Relaxed surfaces of NNaTa4Ti9S25 (P3)

Miller indices refer to the conventional cell with roughly a = 12.3 Å, c = 7.0 Å. A slab's termination, or an adsorbate's site, needn't be the most stable one. Unless it was free, the lattice is the bulk crystal's, which may come from another functional.

A (0001) slab (2 N, 2 Na, 50 S, 8 Ta and 18 Ti atoms), relaxed in RPBE with the first 40 atoms held:
80
Lattice="12.4032 0 0 -6.2016 10.7415 0 0 0 27.7535" pbc="T T F"
S 1.947 0.578 6.228
S 10.929 1.397 6.228
S 5.729 8.766 6.228
S 7.632 2.192 6.278
S 4.284 3.036 6.278
S 0.95 3.835 6.272
S -2.417 4.683 6.282
S 6.689 5.513 6.278
S 3.355 6.307 6.282
S 0 7.161 6.291
S -3.356 8.002 6.272
S 2.406 9.647 6.272
S -0.938 10.494 6.282
Ti 3.759 1.165 7.734
Ti 0.43 1.727 7.743
Ti 9.514 2.673 7.734
Ta 6.202 3.58 7.72
Ta -0.513 5.127 7.708
Ti 5.331 6.903 7.734
Ta 2.018 7.734 7.708
Ta -1.505 8.623 7.708
Ti -4.921 9.506 7.743
Ti 4.491 10.25 7.743
Ti 7.186 0.242 7.754
Ti 2.819 4.397 7.754
Ti 8.6 6.102 7.754
N 0 0 8.48
S 9.115 0.803 9.169
S 5.717 1.64 9.206
S 2.34 2.446 9.169
S -0.937 3.252 9.185
S 8.124 4.13 9.206
S 4.764 4.971 9.206
S 1.423 5.786 9.194
S -1.903 6.616 9.194
S 7.15 7.492 9.169
S 3.854 8.304 9.185
S 0.479 9.081 9.194
S -2.917 9.927 9.185
Na 6.202 3.58 11.498
S 1.94 0.574 13.808
S 10.936 1.393 13.808
S 7.636 2.189 13.84
S 4.279 3.034 13.84
S 6.69 5.518 13.84
S 5.729 8.774 13.808
S 0.943 3.831 13.853
S -2.416 4.682 13.861
S 3.355 6.308 13.861
S 0 7.161 13.867
S -3.355 8.009 13.853
S 2.413 9.643 13.853
S -0.939 10.493 13.861
Ti 7.195 0.222 15.322
Ti 3.747 1.144 15.307
Ti 0.427 1.727 15.332
Ti 9.539 2.672 15.307
Ta 6.202 3.58 15.301
Ti 2.796 4.399 15.322
Ta -0.515 5.137 15.29
Ti 8.614 6.12 15.322
Ti 5.319 6.925 15.307
Ta 2.011 7.727 15.29
Ta -1.496 8.619 15.29
Ti -4.92 9.508 15.332
Ti 4.493 10.248 15.332
N 0 0 16.075
S 9.112 0.804 16.751
S 5.715 1.628 16.778
S 2.342 2.449 16.751
S -0.937 3.251 16.773
S 8.136 4.135 16.778
S 4.754 4.978 16.778
S 1.421 5.786 16.782
S -1.901 6.617 16.782
S 7.151 7.489 16.751
S 3.855 8.305 16.773
S 0.48 9.079 16.782
S -2.918 9.927 16.773
Na 6.202 3.58 18.722

A (0001) slab (2 N, 2 Na, 50 S, 8 Ta and 18 Ti atoms), relaxed in RPBE with the first 40 atoms held:
80
Lattice="12.4032 0 0 -6.2016 10.7415 0 0 0 27.7535" pbc="T T F"
Na 6.202 3.58 6.551
S 5.712 1.619 8.497
S -0.934 3.253 8.535
S 8.145 4.138 8.497
S 4.748 4.985 8.497
S 1.421 5.788 8.524
S -1.9 6.617 8.524
S 3.851 8.306 8.535
S 0.479 9.078 8.524
S -2.917 9.924 8.535
S 9.112 0.804 8.554
S 2.342 2.449 8.554
S 7.151 7.489 8.554
N 0 0 9.24
Ta 6.202 3.58 9.937
Ti 7.185 0.227 9.978
Ti 3.756 1.156 9.993
Ti 0.427 1.729 9.98
Ti 9.524 2.675 9.993
Ti 2.806 4.406 9.978
Ta -0.513 5.135 10.016
Ti 8.614 6.109 9.978
Ti 5.325 6.911 9.993
Ta 2.011 7.73 10.016
Ta -1.498 8.618 10.016
Ti -4.918 9.507 9.98
Ti 4.491 10.247 9.98
S 7.63 2.197 11.45
S 4.289 3.035 11.45
S -2.419 4.682 11.446
S 6.686 5.509 11.45
S 3.356 6.306 11.446
S 0 7.161 11.443
S -0.938 10.495 11.446
S 1.947 0.576 11.498
S 10.931 1.398 11.498
S 0.947 3.835 11.456
S -3.354 8.004 11.456
S 5.727 8.768 11.498
S 2.407 9.644 11.456
Na 6.202 3.58 13.755
S 5.717 1.64 16.048
S 8.124 4.13 16.048
S 4.764 4.971 16.048
S 9.115 0.803 16.085
S 2.34 2.446 16.085
S -0.937 3.252 16.068
S 1.423 5.786 16.059
S -1.903 6.616 16.059
S 7.15 7.492 16.085
S 3.854 8.304 16.068
S 0.479 9.081 16.059
S -2.917 9.927 16.068
N 0 0 16.773
Ti 7.186 0.242 17.499
Ti 3.759 1.165 17.519
Ti 0.43 1.727 17.511
Ti 9.514 2.673 17.519
Ta 6.202 3.58 17.534
Ti 2.819 4.397 17.499
Ta -0.513 5.127 17.546
Ti 8.6 6.102 17.499
Ti 5.331 6.903 17.519
Ta 2.018 7.734 17.546
Ta -1.505 8.623 17.546
Ti -4.921 9.506 17.511
Ti 4.491 10.25 17.511
S 1.947 0.578 19.025
S 10.929 1.397 19.025
S 7.632 2.192 18.976
S 4.284 3.036 18.976
S 0.95 3.835 18.982
S -2.417 4.683 18.972
S 6.689 5.513 18.976
S 3.355 6.307 18.972
S 0 7.161 18.963
S -3.356 8.002 18.982
S 5.729 8.766 19.025
S 2.406 9.647 18.982
S -0.938 10.494 18.972

A (0001) slab with H added as an adsorbate (1 H, 2 N, 2 Na, 50 S, 8 Ta and 18 Ti atoms), relaxed in RPBE with the first 40 atoms held:
81
Lattice="12.4032 0 0 -6.2016 10.7415 0 0 0 27.7535" pbc="T T F"
S 1.947 0.578 6.228
S 10.929 1.397 6.228
S 5.729 8.766 6.228
S 7.632 2.192 6.278
S 4.284 3.036 6.278
S 0.95 3.835 6.272
S -2.417 4.683 6.282
S 6.689 5.513 6.278
S 3.355 6.307 6.282
S 0 7.161 6.291
S -3.356 8.002 6.272
S 2.406 9.647 6.272
S -0.938 10.494 6.282
Ti 3.759 1.165 7.734
Ti 0.43 1.727 7.743
Ti 9.514 2.673 7.734
Ta 6.202 3.58 7.72
Ta -0.513 5.127 7.708
Ti 5.331 6.903 7.734
Ta 2.018 7.734 7.708
Ta -1.505 8.623 7.708
Ti -4.921 9.506 7.743
Ti 4.491 10.25 7.743
Ti 7.186 0.242 7.754
Ti 2.819 4.397 7.754
Ti 8.6 6.102 7.754
N 0 0 8.48
S 9.115 0.803 9.169
S 5.717 1.64 9.206
S 2.34 2.446 9.169
S -0.937 3.252 9.185
S 8.124 4.13 9.206
S 4.764 4.971 9.206
S 1.423 5.786 9.194
S -1.903 6.616 9.194
S 7.15 7.492 9.169
S 3.854 8.304 9.185
S 0.479 9.081 9.194
S -2.917 9.927 9.185
Na 6.202 3.58 11.498
S 1.926 0.57 13.785
S 10.955 1.392 13.785
S 7.642 2.193 13.827
S 4.276 3.04 13.827
S 0.947 3.847 13.829
S -2.404 4.694 13.847
S 6.692 5.53 13.826
S 3.347 6.322 13.847
S 0.002 7.168 13.829
S -3.347 8.009 13.828
S 5.729 8.803 13.785
S 2.405 9.648 13.83
S -0.938 10.488 13.848
Ti 7.199 0.24 15.311
Ti 3.737 1.113 15.288
Ti 0.455 1.811 15.27
Ti 9.58 2.689 15.288
Ta 6.204 3.587 15.277
Ti 2.807 4.399 15.31
Ta -0.508 5.174 15.283
Ti 8.602 6.123 15.31
Ti 5.295 6.961 15.286
Ta 1.986 7.728 15.283
Ta -1.474 8.605 15.281
Ti -4.867 9.46 15.269
Ti 4.421 10.243 15.272
N 0.003 0.008 16.2
S 9.125 0.812 16.736
S 2.338 2.445 16.736
S 7.147 7.507 16.734
S 5.719 1.636 16.761
S -0.932 3.255 16.757
S 8.135 4.145 16.761
S 4.755 4.983 16.76
S 1.428 5.791 16.778
S -1.905 6.622 16.779
S 3.858 8.317 16.757
S 0.482 9.092 16.778
S -2.921 9.933 16.756
H 0.006 0.011 17.226
Na 6.203 3.589 18.691

A (0001) slab with H added as an adsorbate (1 H, 2 N, 2 Na, 50 S, 8 Ta and 18 Ti atoms), relaxed in RPBE with the first 40 atoms held:
81
Lattice="12.4032 0 0 -6.2016 10.7415 0 0 0 27.7535" pbc="T T F"
Na 6.202 3.58 6.551
S 5.712 1.619 8.497
S -0.934 3.253 8.535
S 8.145 4.138 8.497
S 4.748 4.985 8.497
S 1.421 5.788 8.524
S -1.9 6.617 8.524
S 3.851 8.306 8.535
S 0.479 9.078 8.524
S -2.917 9.924 8.535
S 9.112 0.804 8.554
S 2.342 2.449 8.554
S 7.151 7.489 8.554
N 0 0 9.24
Ta 6.202 3.58 9.937
Ti 7.185 0.227 9.978
Ti 3.756 1.156 9.993
Ti 0.427 1.729 9.98
Ti 9.524 2.675 9.993
Ti 2.806 4.406 9.978
Ta -0.513 5.135 10.016
Ti 8.614 6.109 9.978
Ti 5.325 6.911 9.993
Ta 2.011 7.73 10.016
Ta -1.498 8.618 10.016
Ti -4.918 9.507 9.98
Ti 4.491 10.247 9.98
S 7.63 2.197 11.45
S 4.289 3.035 11.45
S -2.419 4.682 11.446
S 6.686 5.509 11.45
S 3.356 6.306 11.446
S 0 7.161 11.443
S -0.938 10.495 11.446
S 1.947 0.576 11.498
S 10.931 1.398 11.498
S 0.947 3.835 11.456
S -3.354 8.004 11.456
S 5.727 8.768 11.498
S 2.407 9.644 11.456
Na 6.199 3.582 13.752
S 4.786 5.073 16.039
S -2.012 6.788 15.985
S 9.09 0.907 16.108
S 5.693 1.738 16.09
S 8.09 4.238 16.062
S 1.381 5.87 16.121
S 7.105 7.608 16.093
S 3.83 8.408 16.063
S 0.429 9.197 16.079
S -2.977 10.05 16.088
S 2.288 2.578 16.176
S -0.95 3.388 16.17
N 12.347 0.063 16.801
Ti 7.176 0.312 17.528
Ti 0.369 1.741 17.545
Ti 9.522 2.783 17.529
Ti 3.015 4.528 17.493
Ta -0.764 5.47 17.497
Ti 8.464 6.231 17.533
Ta 2.001 7.794 17.499
Ti 4.425 10.316 17.544
Ti 3.724 1.259 17.56
Ta 6.263 3.634 17.579
Ti 5.295 7.004 17.565
Ta -1.57 8.782 17.573
Ti -4.968 9.565 17.56
S 0.898 3.957 18.839
S 7.616 2.275 19.026
S 4.28 3.152 19.015
S -2.476 4.818 19.005
S 6.658 5.607 19.024
S 3.322 6.411 19
S -0.05 7.275 18.983
S -3.415 8.126 19.013
S 2.371 9.726 18.992
S -0.964 10.597 19.016
S 1.898 0.662 19.066
S 10.88 1.484 19.059
S 5.669 8.85 19.075
H 0.884 4.099 20.186

A (0001) slab with OH added as an adsorbate (1 H, 2 N, 2 Na, 1 O, 50 S, 8 Ta and 18 Ti atoms), relaxed in RPBE with the first 40 atoms held:
82
Lattice="12.4032 0 0 -6.2016 10.7415 0 0 0 27.7535" pbc="T T F"
S 1.947 0.578 6.228
S 10.929 1.397 6.228
S 5.729 8.766 6.228
S 7.632 2.192 6.278
S 4.284 3.036 6.278
S 0.95 3.835 6.272
S -2.417 4.683 6.282
S 6.689 5.513 6.278
S 3.355 6.307 6.282
S 0 7.161 6.291
S -3.356 8.002 6.272
S 2.406 9.647 6.272
S -0.938 10.494 6.282
Ti 3.759 1.165 7.734
Ti 0.43 1.727 7.743
Ti 9.514 2.673 7.734
Ta 6.202 3.58 7.72
Ta -0.513 5.127 7.708
Ti 5.331 6.903 7.734
Ta 2.018 7.734 7.708
Ta -1.505 8.623 7.708
Ti -4.921 9.506 7.743
Ti 4.491 10.25 7.743
Ti 7.186 0.242 7.754
Ti 2.819 4.397 7.754
Ti 8.6 6.102 7.754
N 0 0 8.48
S 9.115 0.803 9.169
S 5.717 1.64 9.206
S 2.34 2.446 9.169
S -0.937 3.252 9.185
S 8.124 4.13 9.206
S 4.764 4.971 9.206
S 1.423 5.786 9.194
S -1.903 6.616 9.194
S 7.15 7.492 9.169
S 3.854 8.304 9.185
S 0.479 9.081 9.194
S -2.917 9.927 9.185
Na 6.202 3.58 11.498
S 1.982 0.566 13.74
S 5.784 8.712 13.712
S 2.426 9.609 13.731
S 10.994 1.389 13.771
S 7.698 2.186 13.798
S 4.3 3.056 13.828
S 6.793 5.482 13.834
S 3.374 6.26 13.849
S -3.295 7.921 13.807
S -0.909 10.468 13.761
S -0.021 6.905 14.237
S 0.833 3.909 14.26
S -2.166 4.677 14.292
Ti 3.77 1.137 15.241
Ta 2.054 7.8 15.204
Ta -1.489 8.652 15.204
Ti -4.875 9.445 15.239
Ti 4.563 10.178 15.222
Ti 7.202 0.239 15.258
Ti 0.496 1.659 15.333
Ti 9.594 2.575 15.326
Ta 6.264 3.531 15.288
Ti 5.359 6.863 15.26
Ti 2.837 4.377 15.362
Ti 8.637 6.051 15.388
N 6.239 10.63 16.005
Ta -0.469 5.096 16.255
S 9.112 0.684 16.685
S 5.746 1.577 16.73
S 7.142 7.486 16.721
S 3.914 8.306 16.698
S 0.527 9.11 16.716
S -2.89 9.933 16.705
S 2.434 2.36 16.764
S 8.138 4.059 16.82
S 4.839 4.954 16.767
S -0.968 2.779 16.903
S 1.748 5.892 16.923
S -2.059 6.866 16.918
O -0.549 4.983 18.25
Na 6.179 3.495 18.727
H -0.41 5.824 18.718

A (0001) slab with OH added as an adsorbate (1 H, 2 N, 2 Na, 1 O, 50 S, 8 Ta and 18 Ti atoms), relaxed in RPBE with the first 40 atoms held:
82
Lattice="12.4032 0 0 -6.2016 10.7415 0 0 0 27.7535" pbc="T T F"
Na 6.202 3.58 6.551
S 5.712 1.619 8.497
S -0.934 3.253 8.535
S 8.145 4.138 8.497
S 4.748 4.985 8.497
S 1.421 5.788 8.524
S -1.9 6.617 8.524
S 3.851 8.306 8.535
S 0.479 9.078 8.524
S -2.917 9.924 8.535
S 9.112 0.804 8.554
S 2.342 2.449 8.554
S 7.151 7.489 8.554
N 0 0 9.24
Ta 6.202 3.58 9.937
Ti 7.185 0.227 9.978
Ti 3.756 1.156 9.993
Ti 0.427 1.729 9.98
Ti 9.524 2.675 9.993
Ti 2.806 4.406 9.978
Ta -0.513 5.135 10.016
Ti 8.614 6.109 9.978
Ti 5.325 6.911 9.993
Ta 2.011 7.73 10.016
Ta -1.498 8.618 10.016
Ti -4.918 9.507 9.98
Ti 4.491 10.247 9.98
S 7.63 2.197 11.45
S 4.289 3.035 11.45
S -2.419 4.682 11.446
S 6.686 5.509 11.45
S 3.356 6.306 11.446
S 0 7.161 11.443
S -0.938 10.495 11.446
S 1.947 0.576 11.498
S 10.931 1.398 11.498
S 0.947 3.835 11.456
S -3.354 8.004 11.456
S 5.727 8.768 11.498
S 2.407 9.644 11.456
Na 6.226 3.521 13.768
S -0.932 3.261 16.033
S 4.775 4.966 15.992
S 3.841 8.304 16.038
S 9.076 0.808 16.096
S 5.734 1.611 16.083
S 2.373 2.407 16.07
S 8.144 4.169 16.066
S 1.431 5.798 16.073
S 7.2 7.488 16.101
S -1.83 6.812 16.471
S 0.308 9.033 16.463
S -2.727 9.778 16.513
N -6.196 10.734 16.741
Ti 0.431 1.721 17.474
Ti 9.497 2.679 17.516
Ta 6.157 3.581 17.502
Ti 2.839 4.401 17.454
Ta -0.477 5.051 17.548
Ti 5.336 6.893 17.483
Ti -4.928 9.486 17.514
Ti 4.508 10.262 17.485
Ti 7.213 0.276 17.594
Ti 3.714 1.13 17.566
Ti 8.61 6.06 17.588
Ta 2.081 7.787 17.589
Ta -1.438 8.55 18.527
S 3.424 6.275 18.95
S 10.945 1.391 18.996
S 7.66 2.254 18.994
S 4.289 3.091 18.971
S 0.997 3.771 18.968
S -2.389 4.614 19.01
S 6.652 5.492 18.974
S 5.686 8.767 18.999
S 2.486 9.662 19.036
S 5.332 0.089 19.143
S 1.893 0.619 19.055
S 0.285 6.898 19.112
S -3.702 7.943 19.138
O -1.342 8.454 20.497
H -1.978 8.96 21.029

A (0001) slab with OH added as an adsorbate (1 H, 2 N, 2 Na, 1 O, 50 S, 8 Ta and 18 Ti atoms), relaxed in RPBE with the first 40 atoms held:
82
Lattice="12.4032 0 0 -6.2016 10.7415 0 0 0 27.7535" pbc="T T F"
S 1.947 0.578 6.228
S 10.929 1.397 6.228
S 5.729 8.766 6.228
S 7.632 2.192 6.278
S 4.284 3.036 6.278
S 0.95 3.835 6.272
S -2.417 4.683 6.282
S 6.689 5.513 6.278
S 3.355 6.307 6.282
S 0 7.161 6.291
S -3.356 8.002 6.272
S 2.406 9.647 6.272
S -0.938 10.494 6.282
Ti 3.759 1.165 7.734
Ti 0.43 1.727 7.743
Ti 9.514 2.673 7.734
Ta 6.202 3.58 7.72
Ta -0.513 5.127 7.708
Ti 5.331 6.903 7.734
Ta 2.018 7.734 7.708
Ta -1.505 8.623 7.708
Ti -4.921 9.506 7.743
Ti 4.491 10.25 7.743
Ti 7.186 0.242 7.754
Ti 2.819 4.397 7.754
Ti 8.6 6.102 7.754
N 0 0 8.48
S 9.115 0.803 9.169
S 5.717 1.64 9.206
S 2.34 2.446 9.169
S -0.937 3.252 9.185
S 8.124 4.13 9.206
S 4.764 4.971 9.206
S 1.423 5.786 9.194
S -1.903 6.616 9.194
S 7.15 7.492 9.169
S 3.854 8.304 9.185
S 0.479 9.081 9.194
S -2.917 9.927 9.185
Na 6.202 3.58 11.498
S 11.257 1.394 13.643
S 6.039 8.725 13.636
S 2.303 0.585 13.661
S -2.027 4.67 13.73
S -3 7.98 13.679
S 2.721 9.611 13.733
S -0.605 10.492 13.727
S 7.925 2.209 13.753
S 7.017 5.477 13.756
S 0.381 7.122 13.776
S 4.525 3.148 14.123
S 1.466 3.865 14.076
S 3.642 6.127 14.099
Ta -1.109 8.554 15.122
Ti -4.583 9.459 15.125
Ti 7.529 0.242 15.223
Ti 4.116 1.051 15.187
Ti 0.728 1.681 15.18
Ti 9.867 2.651 15.178
Ta -0.207 5.078 15.22
Ti -3.454 6.138 15.179
Ti 5.652 6.933 15.199
Ti 4.823 10.234 15.156
Ta 6.633 3.604 15.346
Ta 2.369 7.782 15.253
N -5.871 10.681 15.888
Ti 3.173 4.351 16.133
S 9.466 0.785 16.61
S 7.543 7.526 16.6
S -2.57 9.847 16.611
S 6.097 1.589 16.725
S 2.56 2.062 16.745
S -0.64 3.197 16.681
S 8.552 4.137 16.693
S -1.597 6.619 16.661
S 4.23 8.364 16.689
S 0.788 9.113 16.685
S 5.411 5.117 16.839
S 1.562 5.99 16.825
O 3.228 4.206 18.177
H 3.311 5.092 18.569
Na 4.386 2.383 18.812
